Relaxed structures: Cmcm TiSi2(010) on I-42d SiO2(110)

2 cells of TiSi2(010) on 1 of SiO2(110), with [101] along [1-11]; the film is strained by +2.4% and −1.9% in the plane and +0.1% along its normal. The learned potential PET-MAD placed the film on the substrate, for up to three pairs of terminations. DFT then relaxed up to 6 Å on each side of the interface, with the rest of the substrate held and the rest of the film rigid, and the same atoms of each slab alone.

The interface (22 O, 27 Si and 8 Ti atoms), relaxed in r2SCAN+rVV10:
57
Lattice="5.025 0 0 -0.2748 5.0174 0 0 0 44.8" pbc="T T F"
O 0.726 2.079 6.878
Si 1.906 2.477 7.734
O 2.495 3.944 8.013
O 2.734 1.488 8.7
Si 2.254 4.988 9.223
O 0.75 4.742 9.755
O 3.265 4.736 10.45
Si 0.012 0 10.977
O 0.188 1.528 11.464
O 0.05 4.034 12.216
Si -0.137 2.509 12.707
O 3.375 2.238 13.197
O 0.863 2.238 13.943
Si 2.375 2.509 14.434
O 2.563 4.034 14.925
O 2.7 1.525 15.67
Si 2.513 0 16.161
O 0.725 4.747 16.652
O 3.238 4.747 17.398
Si 0 0 17.889
O 0.188 1.525 18.38
O 0.05 4.034 19.125
Si -0.137 2.509 19.616
O 3.373 2.233 20.104
O 0.859 2.24 20.849
Si 2.373 2.469 21.349
O 2.597 3.966 21.902
O 2.666 1.447 22.55
Si 2.173 4.969 23.082
O 0.676 4.628 23.577
O 3.183 4.846 24.375
O 0.285 1.905 24.619
Si 0.005 0.313 24.71
Ti 0.524 2.253 26.47
Ti 2.931 4.739 26.583
Si 0.42 4.74 26.989
Si 3.041 2.237 27.065
Si 4.419 0.962 28.588
Si 1.775 3.516 28.641
Ti 1.894 0.987 29.272
Ti 4.302 3.485 29.263
Si 0.577 2.232 31.224
Si 2.957 4.741 31.224
Si 3.095 2.231 31.269
Si 0.444 4.743 31.291
Ti 4.42 0.977 33.229
Ti 1.771 3.486 33.229
Si 1.909 0.976 33.86
Si 4.284 3.485 33.86
Si 0.584 2.232 35.438
Si 2.959 4.741 35.438
Ti 3.097 2.231 35.961
Ti 0.447 4.74 35.961
Si 1.911 0.977 37.995
Si 4.419 0.98 37.965
Si 1.769 3.488 37.965
Si 4.286 3.485 37.995

The strained slab of Cmcm TiSi2(010) alone (16 Si and 8 Ti atoms), relaxed in r2SCAN+rVV10:
24
Lattice="5.025 0 0 -0.2748 5.0174 0 0 0 25.6" pbc="T T F"
Ti 0.494 2.233 7.102
Ti 2.869 4.742 7.102
Si 3.007 2.233 7.316
Si 0.357 4.742 7.316
Si 4.333 0.978 9.036
Si 1.683 3.487 9.036
Ti 1.82 0.978 9.728
Ti 4.196 3.487 9.727
Si 0.496 2.232 11.676
Si 3.008 2.232 11.73
Si 0.358 4.741 11.73
Si 2.871 4.74 11.676
Ti 4.333 0.977 13.684
Ti 1.683 3.486 13.684
Si 1.821 0.976 14.315
Si 4.197 3.485 14.315
Si 0.496 2.232 15.892
Si 2.871 4.741 15.892
Ti 3.009 2.231 16.415
Ti 0.359 4.74 16.415
Si 1.823 0.976 18.45
Si 4.331 0.979 18.419
Si 1.682 3.488 18.419
Si 4.198 3.485 18.45

The interface (22 O, 27 Si and 8 Ti atoms), relaxed in r2SCAN+rVV10:
57
Lattice="5.025 0 0 -0.2748 5.0174 0 0 0 44.8" pbc="T T F"
O 0.726 2.079 6.614
Si 1.906 2.477 7.47
O 2.495 3.944 7.749
O 2.734 1.488 8.436
Si 2.254 4.988 8.959
O 0.75 4.742 9.491
O 3.265 4.736 10.187
Si 0.012 0 10.713
O 0.188 1.528 11.201
O 0.05 4.034 11.952
Si -0.137 2.509 12.443
O 3.375 2.238 12.934
O 0.863 2.238 13.679
Si 2.375 2.509 14.17
O 2.563 4.034 14.661
O 2.7 1.525 15.407
Si 2.513 0 15.898
O 0.725 4.747 16.388
O 3.238 4.747 17.134
Si 0 0 17.625
O 0.188 1.525 18.116
O 0.05 4.034 18.861
Si -0.137 2.509 19.352
O 3.372 2.214 19.822
O 0.861 2.282 20.596
Si 2.383 2.55 21.055
O 2.619 4.091 21.48
O 2.687 1.584 22.306
Si 3.081 0.078 22.728
O 4.633 0.101 23.178
O 1.818 4.62 23.931
Si 0.625 0.138 24.447
O 0.914 1.701 24.966
Si 1.958 1.853 26.344
Si 4.468 4.277 26.395
Ti 4.542 1.8 27.118
Ti 1.934 4.331 27.15
Si 0.846 0.566 29.057
Si 3.36 0.568 29.105
Si 0.709 3.068 29.1
Si 3.217 3.071 29.056
Ti 2.03 1.819 31.119
Ti 4.414 4.326 31.117
Si 4.546 1.818 31.714
Si 1.896 4.327 31.714
Si 0.847 0.565 33.259
Si 3.222 3.073 33.259
Ti 3.359 0.564 33.851
Ti 0.71 3.073 33.851
Si 2.037 1.822 35.833
Si 4.412 4.331 35.833
Si 4.548 1.823 35.883
Si 1.898 4.332 35.883
Ti 0.844 0.565 37.822
Ti 3.219 3.074 37.822
Si 3.357 0.565 38.413
Si 0.707 3.074 38.413

The strained slab of Cmcm TiSi2(010) alone (16 Si and 8 Ti atoms), relaxed in r2SCAN+rVV10:
24
Lattice="5.025 0 0 -0.2748 5.0174 0 0 0 25.6" pbc="T T F"
Si 2.053 1.916 6.948
Si 4.428 4.424 6.948
Ti 4.565 1.916 7.452
Ti 1.915 4.424 7.452
Si 0.865 0.661 9.396
Si 3.378 0.661 9.438
Si 0.728 3.17 9.438
Si 3.24 3.17 9.396
Ti 2.053 1.916 11.413
Ti 4.428 4.424 11.413
Si 4.565 1.915 12.031
Si 1.915 4.424 12.031
Si 0.865 0.662 13.575
Si 3.24 3.171 13.575
Ti 3.378 0.661 14.168
Ti 0.728 3.17 14.168
Si 2.055 1.919 16.15
Si 4.43 4.428 16.15
Si 4.567 1.92 16.199
Si 1.917 4.429 16.199
Ti 0.862 0.662 18.138
Ti 3.238 3.171 18.138
Si 3.375 0.662 18.729
Si 0.725 3.171 18.729

The interface (22 O, 27 Si and 8 Ti atoms), relaxed in r2SCAN+rVV10:
57
Lattice="5.025 0 0 -0.2748 5.0174 0 0 0 44.8" pbc="T T F"
O 0.726 2.079 6.658
Si 1.906 2.477 7.514
O 2.495 3.944 7.793
O 2.734 1.488 8.48
Si 2.254 4.988 9.003
O 0.75 4.742 9.535
O 3.265 4.736 10.23
Si 0.012 0 10.757
O 0.188 1.528 11.244
O 0.05 4.034 11.996
Si -0.137 2.509 12.487
O 3.375 2.238 12.977
O 0.863 2.238 13.723
Si 2.375 2.509 14.214
O 2.563 4.034 14.705
O 2.7 1.525 15.45
Si 2.513 0 15.941
O 0.725 4.747 16.432
O 3.238 4.747 17.178
Si 0 0 17.669
O 0.188 1.525 18.16
O 0.05 4.034 18.905
Si -0.137 2.509 19.396
O 3.371 2.248 19.881
O 0.859 2.23 20.636
Si 2.372 2.518 21.119
O 2.532 4.051 21.598
O 2.721 1.544 22.356
Si 2.57 0.018 22.852
O 0.831 4.775 23.467
O 3.361 4.741 24.02
Si 0.047 0.138 24.624
O 0.127 1.739 25.003
Si 0.337 2.022 26.656
Si 0.103 4.38 26.814
Si 2.713 1.867 26.87
Si 2.548 4.449 27.018
Ti 3.887 3.121 28.82
Ti 1.384 0.684 28.864
Si 3.906 0.623 29.412
Si 1.359 3.183 29.425
Si 2.634 1.898 31.013
Si -0.023 4.409 31
Ti 0.118 1.9 31.618
Ti 2.493 4.409 31.618
Si 1.444 0.645 33.593
Si 3.955 0.647 33.616
Si 1.306 3.156 33.616
Si 3.819 3.154 33.593
Ti 2.628 1.899 35.564
Ti -0.022 4.408 35.564
Si 0.117 1.898 36.234
Si 2.492 4.407 36.234
Si 1.438 0.644 37.941
Si 3.813 3.153 37.941
Ti 3.953 0.644 38.16
Ti 1.303 3.152 38.16

The strained slab of Cmcm TiSi2(010) alone (16 Si and 8 Ti atoms), relaxed in r2SCAN+rVV10:
24
Lattice="5.025 0 0 -0.2748 5.0174 0 0 0 25.6" pbc="T T F"
Si 2.642 1.911 6.999
Si -0.008 4.42 6.998
Si 0.129 1.911 7.124
Si 2.503 4.42 7.124
Ti 1.453 0.657 9.163
Ti 3.828 3.166 9.163
Si 3.965 0.657 9.629
Si 1.316 3.166 9.63
Si 2.641 1.911 11.254
Si -0.009 4.42 11.254
Ti 0.128 1.911 11.911
Ti 2.503 4.42 11.911
Si 1.454 0.657 13.886
Si 3.965 0.658 13.909
Si 1.315 3.167 13.909
Si 3.829 3.165 13.886
Ti 2.638 1.91 15.856
Ti -0.012 4.419 15.856
Si 0.127 1.909 16.526
Si 2.502 4.418 16.526
Si 1.448 0.655 18.233
Si 3.823 3.164 18.233
Ti 3.963 0.655 18.452
Ti 1.313 3.164 18.452
